Relaxed point defects in SnO2 (P42/mnm)

Each is one defect in a periodic cell, named by the atoms that it adds and removes. Nearby atoms may have rearranged, and its site needn't be the most stable one. Unless it was free, the lattice is the bulk crystal's, which may come from another functional.

One interstitial C atom (CO48Sn24, charge +2), loosely relaxed in r2SCAN:
73
Lattice="9.52 0 0 0 9.52 0 0 0 9.6024" pbc="T T T"
Sn 4.74 0.059 0.001
C 9.502 0.929 -0.001
O 6.213 1.496 0.002
O 1.205 1.635 0.001
O 3.276 3.253 0.002
O 7.967 3.476 0.001
Sn 4.793 4.643 0.001
Sn 9.483 4.81 0.002
O 6.162 6.147 0.001
O 1.31 6.486 0.004
O 7.885 8.016 0.001
O 3.266 8.092 0.001
Sn 0.294 8.37 0.002
O 8.81 1.132 1.226
O 3.773 0.941 1.605
Sn 2.347 2.432 1.63
Sn 7.172 2.43 1.582
O 5.672 3.798 1.638
O 0.943 3.936 1.575
O 3.872 5.607 1.577
O 8.624 5.803 1.608
Sn 7.01 7.1 1.621
O 5.614 8.595 1.586
Sn 2.581 7.108 1.691
O 1.086 8.5 1.83
O 8.029 8.169 3.124
Sn 0.038 0.002 3.207
Sn 4.791 0.058 3.208
O 6.345 1.416 3.162
O 1.401 1.502 3.192
O 3.29 3.312 3.211
O 8.109 3.329 3.187
Sn 4.778 4.728 3.23
Sn 0.019 4.821 3.206
O 1.563 6.168 3.212
O 6.223 6.21 3.252
O 3.433 8.044 3.265
O 8.636 0.932 4.801
O 3.852 0.983 4.804
Sn 2.353 2.411 4.802
Sn 7.2 2.393 4.803
O 5.699 3.772 4.803
O 0.897 3.854 4.802
O 3.867 5.657 4.801
O 8.645 5.797 4.803
Sn 2.417 7.137 4.802
Sn 7.174 7.231 4.803
O 0.942 8.585 4.803
O 5.748 8.682 4.802
O 3.431 8.045 6.342
Sn 0.037 0.004 6.398
Sn 4.791 0.057 6.398
O 6.346 1.415 6.444
O 1.403 1.501 6.415
O 3.289 3.313 6.393
O 8.113 3.325 6.419
Sn 4.776 4.73 6.374
Sn 0.02 4.82 6.399
O 1.569 6.162 6.392
O 6.221 6.211 6.353
O 8.026 8.172 6.481
O 1.074 8.487 7.77
Sn 2.579 7.108 7.915
O 3.774 0.942 8
Sn 2.349 2.434 7.976
Sn 7.17 2.431 8.023
O 5.669 3.796 7.965
O 0.947 3.938 8.031
O 3.871 5.607 8.029
O 8.624 5.8 7.997
Sn 7.012 7.1 7.983
O 5.615 8.594 8.019
O 8.811 1.132 8.379

One interstitial C atom (CO48Sn24, charge +4), loosely relaxed in r2SCAN:
73
Lattice="9.52 0 0 0 9.52 0 0 0 9.6024" pbc="T T T"
Sn 4.753 0.056 0.002
C 9.467 1.272 0.011
O 1.237 1.475 0.01
O 6.249 1.457 0.003
O 3.177 3.307 0
O 7.93 3.47 0.004
Sn 0.019 4.666 0.001
Sn 4.728 4.699 0.001
O 6.203 6.119 0.001
O 3.312 8.103 -0.001
O 7.746 8.207 0.001
O 8.862 1.154 1.156
O 8.756 5.971 1.464
O 3.827 0.984 1.598
Sn 7.091 2.449 1.592
O 0.88 3.818 1.606
O 5.584 3.77 1.612
O 3.918 5.677 1.612
Sn 6.949 7.119 1.626
O 0.973 8.511 1.592
O 5.555 8.574 1.613
Sn 2.407 2.43 1.669
Sn 2.612 7.177 1.677
O 8.081 3.389 3.139
O 8.021 8.174 3.103
Sn 4.793 0.079 3.222
O 1.444 1.428 3.174
O 6.399 1.391 3.172
O 3.254 3.361 3.24
Sn 4.79 4.725 3.24
Sn 0.039 4.847 3.203
O 1.568 6.197 3.172
O 6.293 6.155 3.249
Sn 0.08 9.454 3.196
O 3.328 8.156 3.27
O 8.705 0.936 4.8
O 3.896 1.041 4.803
Sn 2.332 2.398 4.801
Sn 7.264 2.402 4.805
O 5.708 3.745 4.802
O 0.867 3.838 4.802
O 3.917 5.708 4.802
O 8.679 5.822 4.802
Sn 2.432 7.112 4.801
Sn 7.183 7.232 4.801
O 0.913 8.503 4.794
O 5.713 8.638 4.803
O 3.328 8.157 6.332
Sn 4.793 0.08 6.382
O 1.439 1.429 6.431
O 6.404 1.388 6.438
O 3.253 3.36 6.365
Sn 4.792 4.725 6.364
Sn 0.039 4.846 6.401
O 1.56 6.204 6.431
O 6.295 6.154 6.356
Sn 0.086 9.444 6.394
O 8.082 3.39 6.47
O 8.023 8.172 6.499
Sn 2.408 2.429 7.935
Sn 2.614 7.177 7.923
O 3.827 0.984 8.007
Sn 7.094 2.448 8.019
O 0.883 3.819 7.998
O 5.584 3.768 7.993
O 3.92 5.677 7.99
Sn 6.949 7.12 7.979
O 0.975 8.517 8.008
O 5.552 8.573 7.992
O 8.754 5.971 8.142
O 8.86 1.158 8.473
O 1.512 6.262 9.6
Sn 0.083 7.707 9.598

One interstitial C atom (CO48Sn24), loosely relaxed in r2SCAN:
73
Lattice="9.52 0 0 0 9.52 0 0 0 9.6024" pbc="T T T"
C 3.669 1.169 1.283
Sn 2.132 2.546 1.484
O 0.785 3.933 1.543
O 8.62 0.94 1.558
Sn 7.148 2.37 1.594
O 5.633 3.782 1.582
O 3.852 5.712 1.555
O 8.576 5.723 1.595
Sn 2.375 7.138 1.566
Sn 7.13 7.117 1.577
O 0.941 8.619 1.567
O 5.681 8.554 1.573
O 4.126 1.256 2.427
O 3.118 3.477 3.148
Sn 9.499 0.012 3.176
O 6.431 1.306 3.235
O 1.398 1.488 3.151
O 8.044 3.348 3.178
Sn 4.715 4.753 3.168
Sn 9.512 4.787 3.197
O 1.457 6.234 3.172
O 6.184 6.235 3.198
O 3.359 8.069 3.161
O 8.008 8.091 3.195
Sn 5.034 9.277 3.346
Sn 2.415 2.343 4.713
O 5.65 3.787 4.741
O 3.883 0.861 4.798
O 8.627 0.929 4.805
Sn 7.173 2.383 4.796
O 0.9 3.803 4.765
O 3.865 5.721 4.782
O 8.619 5.673 4.786
Sn 7.191 7.073 4.814
Sn 2.399 7.159 4.769
O 0.925 8.585 4.751
O 5.745 8.486 4.983
O 1.467 1.452 6.336
O 3.287 3.309 6.327
O 1.456 6.206 6.348
Sn 4.715 0.039 6.425
O 6.211 1.457 6.383
O 8.05 3.319 6.394
Sn 0.025 4.732 6.367
Sn 4.759 4.737 6.363
O 6.257 6.141 6.389
O 8.105 8.03 6.386
O 3.282 8.076 6.387
Sn 0.02 9.51 6.374
O 8.543 0.882 7.948
Sn 2.352 2.405 7.929
O 3.861 5.712 7.943
O 8.585 5.707 7.934
O 3.81 0.954 7.967
Sn 7.128 2.365 7.988
O 5.66 3.806 7.975
O 0.896 3.866 7.974
Sn 2.36 7.109 7.961
Sn 7.131 7.138 7.966
O 0.924 8.585 7.975
O 5.677 8.579 7.967
O 1.282 1.548 9.456
O 3.203 3.44 9.483
Sn 9.434 4.823 9.539
Sn 4.766 9.462 9.53
O 6.236 1.429 9.599
O 8.025 3.333 9.579
Sn 4.744 4.759 9.557
O 1.419 6.219 9.573
O 6.226 6.19 9.57
O 3.295 8.017 9.555
O 8.048 8.054 9.58
Sn 9.496 9.514 9.554

One interstitial C atom (CO48Sn24, charge +1, atomic moments summing to 0.8 μB), loosely relaxed in r2SCAN:
73
Lattice="9.52 0 0 0 9.52 0 0 0 9.6024" pbc="T T T"
C 3.739 1.177 1.169
Sn 2.084 2.574 1.539
O 8.623 0.949 1.567
Sn 7.151 2.376 1.595
O 5.64 3.79 1.59
O 0.751 3.954 1.561
O 3.841 5.707 1.561
O 8.562 5.739 1.591
Sn 2.369 7.139 1.57
Sn 7.118 7.131 1.577
O 0.923 8.605 1.571
O 5.654 8.583 1.57
O 4.152 1.334 2.287
O 1.444 1.456 3.134
O 3.13 3.444 3.138
O 6.388 1.313 3.226
O 8.033 3.348 3.184
Sn 4.719 4.762 3.174
Sn 9.477 4.816 3.208
O 1.454 6.235 3.176
O 6.177 6.246 3.195
O 3.345 8.095 3.156
O 7.992 8.097 3.193
Sn 9.494 9.519 3.178
Sn 5.004 9.293 3.346
O 3.888 0.89 4.749
Sn 2.398 2.358 4.737
O 5.635 3.785 4.747
O 8.637 0.946 4.796
Sn 7.164 2.386 4.796
O 0.896 3.801 4.754
O 3.849 5.712 4.784
O 8.617 5.679 4.807
Sn 7.183 7.078 4.816
Sn 2.388 7.156 4.772
O 0.925 8.593 4.755
O 5.732 8.489 4.964
Sn 4.709 0.046 6.39
O 1.482 1.44 6.353
O 6.213 1.454 6.382
O 3.288 3.295 6.352
O 8.051 3.319 6.396
Sn 0.04 4.716 6.376
Sn 4.752 4.738 6.372
O 6.254 6.132 6.387
O 1.459 6.201 6.357
O 8.107 8.034 6.382
O 3.278 8.082 6.383
Sn 0.014 9.514 6.377
O 8.601 5.695 7.935
O 5.702 8.544 7.891
O 3.832 0.928 7.971
O 8.574 0.912 7.964
Sn 2.365 2.381 7.958
Sn 7.128 2.372 7.986
O 0.914 3.846 8.002
O 5.643 3.795 7.988
O 3.832 5.682 7.968
Sn 2.358 7.116 7.965
Sn 7.156 7.112 7.953
O 0.927 8.595 7.985
O 1.339 1.52 9.533
Sn 9.43 4.831 9.546
Sn 4.847 9.386 9.456
O 6.225 1.413 9.598
O 3.242 3.349 9.578
O 8.016 3.335 9.581
Sn 4.753 4.76 9.572
O 1.426 6.223 9.577
O 6.208 6.215 9.567
O 3.305 8.046 9.565
O 8.018 8.074 9.574
Sn 9.491 9.506 9.564
